Relaxed point defects in SbMg2Cu3O6 (C2/m)

Each is one defect in a periodic cell, named by the atoms that it adds and removes. Nearby atoms may have rearranged, and its site needn't be the most stable one. Unless it was free, the lattice is the bulk crystal's, which may come from another functional.

Sb in place of one Mg atom (Cu24Mg15O48Sb9, charge +1), loosely relaxed in r2SCAN:
96
Lattice="-10.697 0 0.024 -5.3485 9.2708 0.012 3.594 0 -11.4733" pbc="T T T"
Sb -7.101 3.097 -11.066
O -5.417 0.018 -10.452
O 0.096 3.177 -10.458
O -2.633 4.669 -10.457
O -5.282 6.09 -10.46
O -2.63 7.708 -10.457
O -8.133 1.228 -10.365
O -2.583 1.486 -10.449
O -4.956 3.135 -10.367
O -8.201 4.93 -10.36
O -10.696 6.182 -10.437
O -7.968 7.808 -10.443
O -5.399 9.252 -10.442
Cu -2.65 1.462 -8.6
Cu 0.025 3.203 -8.605
Cu -2.612 4.646 -8.603
Cu -10.708 6.116 -8.582
Cu -5.318 6.072 -8.612
Cu -8.018 7.811 -8.597
Cu -2.671 7.767 -8.604
Cu -10.684 9.263 -8.592
Cu -5.328 9.268 -8.594
Cu -8.12 1.277 -8.529
Cu -5.076 3.184 -8.532
Cu -8.129 4.858 -8.522
O -5.273 0 -6.764
O 0.081 0.006 -6.764
O -2.699 1.489 -6.759
O -0.023 3.149 -6.759
O -2.589 4.622 -6.76
O -5.378 6.111 -6.774
O -8.058 7.78 -6.757
O -2.707 7.788 -6.762
O -8.058 1.482 -6.715
O -5.365 3.141 -6.731
O -7.961 4.634 -6.718
O -10.721 6.111 -6.738
Mg -3.555 6.176 -5.753
Mg -6.233 7.723 -5.752
Mg -6.229 1.54 -5.723
Mg -0.881 1.545 -5.734
Mg -8.908 3.085 -5.699
Mg -3.548 3.085 -5.709
Sb -6.227 4.635 -5.734
Sb -0.879 4.629 -5.732
Mg -8.909 6.18 -5.699
Mg -11.58 7.723 -5.726
Sb -8.905 9.27 -5.734
Sb -3.561 9.266 -5.714
O -9.768 1.476 -4.663
O -4.408 1.476 -4.709
O -7.079 3.152 -4.708
O -1.73 3.151 -4.688
O -9.871 4.631 -4.666
O -4.51 4.644 -4.718
O -12.438 6.121 -4.704
O -7.076 6.128 -4.716
O -9.76 7.787 -4.705
O -4.419 7.772 -4.721
O -12.536 9.258 -4.687
O -7.188 9.263 -4.718
Cu -4.448 1.453 -2.874
Cu -7.099 3.197 -2.878
Cu -4.449 4.634 -2.889
Cu -12.497 6.107 -2.872
Cu -7.134 6.113 -2.886
Cu -9.794 7.826 -2.869
Cu -4.453 7.815 -2.89
Cu -7.127 9.249 -2.884
Cu -12.473 9.262 -2.855
Cu -9.846 1.483 -2.818
Cu -1.725 3.198 -2.839
Cu -9.823 4.585 -2.822
O -4.478 7.774 -1.051
O -7.062 0.004 -1.027
O -4.495 1.49 -1.031
O -7.142 3.164 -1.044
O -1.777 3.193 -0.964
O -9.728 4.582 -0.951
O -4.411 4.631 -1.049
O -12.541 6.141 -1.036
O -7.164 6.148 -1.048
O -9.841 7.793 -1.026
O -7.067 9.25 -1.046
O -9.895 1.507 -0.946
Sb -5.347 0.002 -0.002
Mg -7.963 1.523 -0.017
Mg -2.727 1.513 -0.028
Mg -5.334 3.081 0.009
Sb -7.92 4.665 0.002
Sb -2.746 4.718 -0.006
Mg -10.704 6.249 -0.018
Mg -5.349 6.186 -0.033
Mg -13.368 7.748 0.021
Mg -8.042 7.724 0.007
Sb -5.377 9.174 -0.001
